Relaxed structures: MoTeS on PtTeSe

In the stack, the two sheets are strained by up to about 3% to share a cell.

The stack (Mo4Pt3S4Se3Te7), relaxed in r2SCAN+rVV10:
21
Lattice="6.6728 0 0 3.3364 5.7788 0 0 0 23.351" pbc="T T F"
Te 7.782 1.926 7.012
Te 4.451 3.856 7.011
Te 7.787 5.776 7.011
Pt 0 0 8.423
Pt 3.337 1.927 8.411
Pt 6.674 3.852 8.422
Se 2.229 0.012 9.711
Se 5.554 1.925 9.72
Se 2.228 3.843 9.717
S 3.644 2.096 12.978
S 6.988 2.097 12.982
S 5.312 4.977 12.994
S 8.649 4.992 12.987
Mo 0.31 0.171 14.46
Mo 3.645 0.171 14.46
Mo 1.979 3.061 14.46
Mo 5.314 3.056 14.461
Te 3.646 2.096 16.357
Te 6.983 2.096 16.357
Te 5.314 4.986 16.359
Te 8.651 4.986 16.358
